Relaxed structures: Pm-3m TbZn(100) on I4/mmm Ba2HfS4(001)

2 cells of TbZn(100) on 1 of Ba2HfS4(001), with [01-1] along [010]; the film is strained by −1.8% and −1.8% in the plane and +1.8% along its normal. The learned potential PET-MAD placed the film on the substrate, for up to three pairs of terminations. DFT then relaxed up to 6 Å on each side of the interface, with the rest of the substrate held and the rest of the film rigid, and the same atoms of each slab alone.

The interface (6 Ba, 3 Hf, 12 S, 8 Tb and 8 Zn atoms), relaxed in r2SCAN+rVV10:
37
Lattice="4.9221 0 0 0 4.9221 0 0 0 50.4" pbc="T T F"
S 4.919 4.919 7.352
Ba 2.464 2.459 7.771
S 0.004 2.459 9.912
Hf 0.001 4.92 9.871
S 2.462 4.919 9.911
Ba 2.461 2.461 12.146
S 0 0 12.464
S 2.461 2.461 15.22
Ba 0 0 15.539
S 2.461 0 17.776
S 0 2.461 17.776
Hf 2.461 2.461 17.776
Ba 0 0 20.014
S 2.461 2.461 20.333
S 0 0 23.088
Ba 2.461 2.461 23.407
Hf 4.921 0.002 25.527
S 2.46 0.002 25.697
S 4.922 2.463 25.697
Ba 2.46 2.464 27.547
S 4.921 0.007 28.706
Tb 2.459 0.008 30.625
Tb 4.92 2.47 30.625
Zn 2.459 2.47 32.316
Zn 4.92 0.01 32.428
Tb 2.459 0.009 34.148
Tb 4.92 2.471 34.148
Zn 4.92 0.01 35.89
Zn 2.459 2.471 35.89
Tb 2.459 0.01 37.696
Tb 4.92 2.471 37.696
Zn 0 0.011 39.501
Zn 2.461 2.472 39.501
Tb 2.458 0.004 41.319
Tb 4.919 2.465 41.319
Zn 4.922 0.005 42.993
Zn 2.461 2.466 42.993

The strained slab of Pm-3m TbZn(100) alone (8 Tb and 8 Zn atoms), relaxed in r2SCAN+rVV10:
16
Lattice="4.9221 0 0 0 4.9221 0 0 0 25.6" pbc="T T F"
Tb 2.457 0.015 6.649
Tb 4.918 2.476 6.649
Zn 4.918 0.015 8.3
Zn 2.457 2.476 8.301
Tb 2.457 0.016 10.144
Tb 4.918 2.477 10.145
Zn 4.917 0.016 11.924
Zn 2.456 2.478 11.924
Tb 2.456 0.016 13.73
Tb 4.917 2.478 13.73
Zn 4.92 0.018 15.536
Zn 2.459 2.479 15.536
Tb 2.456 0.011 17.353
Tb 4.917 2.472 17.353
Zn 4.919 0.012 19.027
Zn 2.458 2.473 19.027

The interface (6 Ba, 3 Hf, 12 S, 8 Tb and 8 Zn atoms), relaxed in r2SCAN+rVV10:
37
Lattice="4.9221 0 0 0 4.9221 0 0 0 50.4" pbc="T T F"
S 4.919 4.919 7.21
Ba 2.464 2.459 7.629
Hf 0.001 4.92 9.729
S 0.004 2.459 9.77
S 2.462 4.919 9.769
Ba 2.461 2.461 12.004
S 0 0 12.322
S 2.461 2.461 15.078
Ba 0 0 15.396
S 2.461 0 17.634
S 0 2.461 17.634
Hf 2.461 2.461 17.634
Ba 0 0 19.872
S 2.461 2.461 20.191
S 0 0 22.946
Ba 2.461 2.461 23.265
Hf 0 0.002 25.487
S 2.462 0.003 25.505
S 0.001 2.463 25.505
Ba 2.462 2.468 27.712
S 0 4.917 28.054
Zn 0.015 0.031 30.42
Zn 2.468 2.441 30.899
Tb 0.009 2.458 32.404
Tb 2.469 4.914 32.403
Zn 2.47 2.454 34.2
Zn 0.01 0.004 34.306
Tb 0.01 2.461 36.052
Tb 2.471 4.922 36.052
Zn 2.471 2.461 37.858
Zn 0.01 4.922 37.858
Tb 0.01 2.458 39.65
Tb 2.471 4.919 39.65
Zn 2.471 2.459 41.518
Zn 0.01 4.92 41.518
Tb 0.01 2.453 43.204
Tb 2.471 4.914 43.204

The strained slab of Pm-3m TbZn(100) alone (8 Tb and 8 Zn atoms), relaxed in r2SCAN+rVV10:
16
Lattice="4.9221 0 0 0 4.9221 0 0 0 25.6" pbc="T T F"
Zn 0.01 0.003 6.52
Zn 2.471 2.464 6.52
Tb 2.471 0.003 8.228
Tb 0.01 2.464 8.228
Zn 0.01 0.004 10.07
Zn 2.471 2.465 10.07
Tb 2.471 0.004 11.873
Tb 0.01 2.465 11.873
Zn 0.01 0.004 13.678
Zn 2.471 2.465 13.678
Tb 2.471 0.002 15.47
Tb 0.01 2.463 15.47
Zn 0.01 0.002 17.339
Zn 2.471 2.463 17.339
Tb 0.01 2.457 19.025
Tb 2.471 4.918 19.025
